Relaxed structures: P63/mmc AuSn(10-11) on Fm-3m PbSe(100)

2 cells of AuSn(10-11) on 3 of PbSe(100), with [1-210] along [011]; the film is strained by +0.2% and −3.1% in the plane and +2.2% along its normal. The learned potential PET-MAD placed the film on the substrate, for up to three pairs of terminations. DFT then relaxed up to 6 Å on each side of the interface, with the rest of the substrate held and the rest of the film rigid, and the same atoms of each slab alone.

The interface (16 Au, 24 Pb, 24 Se and 16 Sn atoms), relaxed in r2SCAN+rVV10:
80
Lattice="4.3452 0 0 0 13.0356 0 0 0 48" pbc="T T F"
Pb 2.167 2.171 6.598
Se 4.343 4.338 6.577
Pb 2.167 6.516 6.598
Se 4.343 8.683 6.577
Pb 2.167 10.861 6.598
Se 4.343 13.028 6.577
Pb 4.342 0 9.475
Se 2.168 2.169 9.483
Pb 4.342 4.345 9.475
Se 2.168 6.514 9.483
Pb 4.342 8.69 9.475
Se 2.168 10.859 9.483
Se 0 0 12.684
Pb 2.173 2.173 12.684
Se 0 4.345 12.684
Pb 2.173 6.518 12.684
Se 0 8.69 12.684
Pb 2.173 10.863 12.684
Pb 0 0 15.757
Se 2.173 2.173 15.757
Pb 0 4.345 15.757
Se 2.173 6.518 15.757
Pb 0 8.69 15.757
Se 2.173 10.863 15.757
Se 0 0 18.829
Pb 2.173 2.173 18.829
Se 0 4.345 18.829
Pb 2.173 6.518 18.829
Se 0 8.69 18.829
Pb 2.173 10.863 18.829
Pb 0 0 21.902
Se 2.173 2.173 21.902
Pb 0 4.345 21.902
Se 2.173 6.518 21.902
Pb 0 8.69 21.902
Se 2.173 10.863 21.902
Se 4.345 8.681 24.943
Se 4.341 0.006 24.978
Pb 2.187 2.205 24.991
Pb 2.146 6.482 24.978
Pb 2.157 10.845 24.983
Se 4.341 4.338 25.063
Pb 0.023 12.88 27.935
Se 2.162 6.463 28.001
Pb 4.135 8.672 27.962
Se 2.165 10.881 27.965
Se 2.151 2.173 28.052
Pb 4.293 4.273 28.286
Au 1.463 7.818 30.207
Au 3.397 1.435 30.281
Sn 1.274 10.263 31.318
Sn 3.637 3.833 31.558
Au 3.391 12.021 31.623
Sn 1.194 0.726 31.919
Au 1.453 5.557 31.866
Sn 3.638 7.299 31.893
Au 3.501 9.733 33.209
Au 1.435 3.175 33.284
Sn 3.553 12.129 34.599
Sn 1.366 5.64 34.693
Au 1.373 0.866 34.823
Au 3.545 7.438 34.85
Sn 3.575 2.666 35.049
Sn 1.352 9.233 34.98
Au 3.545 5.12 36.404
Au 1.372 11.638 36.404
Sn 1.375 1.02 37.814
Sn 3.547 7.538 37.814
Au 3.547 2.829 38.023
Au 1.375 9.347 38.023
Sn 1.375 4.607 38.188
Sn 3.547 11.124 38.188
Au 3.545 0.496 39.609
Au 1.372 7.014 39.609
Sn 3.558 2.904 40.994
Au 1.386 4.496 41.035
Sn 1.386 9.421 40.994
Au 3.559 11.014 41.035
Sn 3.55 6.387 41.378
Sn 1.378 12.905 41.378

The strained slab of P63/mmc AuSn(10-11) alone (16 Au and 16 Sn atoms), relaxed in r2SCAN+rVV10:
32
Lattice="4.3452 0 0 0 13.0356 0 0 0 24" pbc="T T F"
Au 3.533 1.461 6.512
Au 1.36 7.979 6.512
Sn 3.534 3.899 7.458
Sn 1.361 10.417 7.458
Au 1.361 5.564 7.895
Au 3.533 12.082 7.895
Sn 1.36 0.769 8.037
Sn 3.533 7.287 8.037
Au 1.361 3.21 9.317
Au 3.533 9.728 9.317
Sn 1.36 5.66 10.753
Sn 3.533 12.178 10.753
Au 1.36 0.962 11.015
Sn 3.533 2.766 11.035
Au 3.533 7.48 11.015
Sn 1.361 9.284 11.035
Au 3.532 5.133 12.511
Au 1.359 11.651 12.511
Sn 1.362 1.033 13.921
Sn 3.535 7.551 13.921
Au 3.534 2.842 14.129
Au 1.362 9.36 14.129
Sn 1.362 4.619 14.295
Sn 3.535 11.137 14.295
Au 3.532 0.509 15.716
Au 1.359 7.027 15.716
Sn 3.545 2.916 17.101
Au 1.373 4.509 17.142
Sn 1.373 9.434 17.101
Au 3.546 11.027 17.142
Sn 3.537 6.399 17.485
Sn 1.365 12.917 17.485

The interface (16 Au, 24 Pb, 24 Se and 16 Sn atoms), relaxed in r2SCAN+rVV10:
80
Lattice="4.3452 0 0 0 13.0356 0 0 0 50.4" pbc="T T F"
Pb 2.167 2.171 7.612
Se 4.343 4.338 7.592
Pb 2.167 6.516 7.612
Se 4.343 8.683 7.592
Pb 2.167 10.861 7.612
Se 4.343 13.028 7.592
Pb 4.342 0 10.49
Se 2.168 2.169 10.497
Pb 4.342 4.345 10.49
Se 2.168 6.514 10.497
Pb 4.342 8.69 10.49
Se 2.168 10.859 10.497
Se 0 0 13.699
Pb 2.173 2.173 13.699
Se 0 4.345 13.699
Pb 2.173 6.518 13.699
Se 0 8.69 13.699
Pb 2.173 10.863 13.699
Pb 0 0 16.771
Se 2.173 2.173 16.771
Pb 0 4.345 16.771
Se 2.173 6.518 16.771
Pb 0 8.69 16.771
Se 2.173 10.863 16.771
Se 0 0 19.844
Pb 2.173 2.173 19.844
Se 0 4.345 19.844
Pb 2.173 6.518 19.844
Se 0 8.69 19.844
Pb 2.173 10.863 19.844
Pb 0 0 22.916
Se 2.173 2.173 22.916
Pb 0 4.345 22.916
Se 2.173 6.518 22.916
Pb 0 8.69 22.916
Se 2.173 10.863 22.916
Pb 2.176 6.524 25.941
Pb 2.176 10.859 25.934
Se 0.004 13.026 25.895
Pb 2.176 2.186 26
Se 0.004 4.362 25.956
Se 0.004 8.689 25.988
Pb 0.005 0.051 28.967
Se 2.18 2.158 28.968
Pb 0.006 4.314 29.086
Se 2.182 6.492 29.248
Pb 0.008 8.76 29.158
Se 2.182 10.895 29.173
Sn 0.023 0.544 32.029
Sn 2.188 7.096 31.953
Sn 2.187 10.517 31.98
Au 0.015 8.892 32.136
Au 2.195 2.372 32.246
Sn 0.022 3.969 32.208
Au 2.195 12.801 33.538
Au 0.017 6.358 33.573
Sn 2.195 2.222 35.025
Sn 0.023 8.763 35.028
Au 0.022 4.013 35.137
Au 2.196 10.563 35.241
Sn 0.023 12.324 35.352
Sn 2.194 5.777 35.488
Au 0.022 1.73 36.786
Au 2.195 8.248 36.786
Sn 0.023 4.172 38.139
Sn 2.196 10.69 38.139
Au 2.199 5.967 38.384
Au 0.026 12.485 38.384
Sn 2.198 1.233 38.573
Sn 0.025 7.75 38.573
Au 2.19 3.653 39.958
Au 0.018 10.171 39.958
Sn 2.195 6.129 41.263
Sn 0.022 12.646 41.263
Au 2.197 1.36 41.53
Au 0.025 7.877 41.53
Sn 0.024 3 41.864
Sn 2.196 9.518 41.864
Au 0.019 5.438 42.796
Au 2.191 11.956 42.796

The strained slab of P63/mmc AuSn(10-11) alone (16 Au and 16 Sn atoms), relaxed in r2SCAN+rVV10:
32
Lattice="4.3452 0 0 0 13.0356 0 0 0 24" pbc="T T F"
Sn 0.015 0.609 6.54
Sn 2.204 7.127 6.539
Au 2.175 2.476 6.939
Au 0.027 8.994 6.938
Sn 0.003 4.033 6.956
Sn 2.199 10.551 6.955
Au 0.034 6.454 8.221
Au 2.193 12.972 8.222
Sn 2.205 2.3 9.758
Sn 0.031 8.817 9.757
Au 0.03 4.094 9.868
Au 2.201 10.612 9.868
Sn 2.204 5.898 10
Sn 0.025 12.416 10.001
Au 0.033 1.778 11.482
Au 2.206 8.296 11.482
Sn 0.034 4.22 12.834
Sn 2.207 10.738 12.834
Au 2.21 6.015 13.079
Au 0.037 12.533 13.079
Sn 2.209 1.28 13.269
Sn 0.036 7.798 13.269
Au 2.202 3.701 14.653
Au 0.029 10.218 14.653
Sn 2.206 6.176 15.959
Sn 0.033 12.694 15.959
Au 2.208 1.407 16.225
Au 0.036 7.925 16.225
Sn 0.035 3.048 16.56
Sn 2.207 9.566 16.56
Au 0.03 5.486 17.492
Au 2.202 12.004 17.492
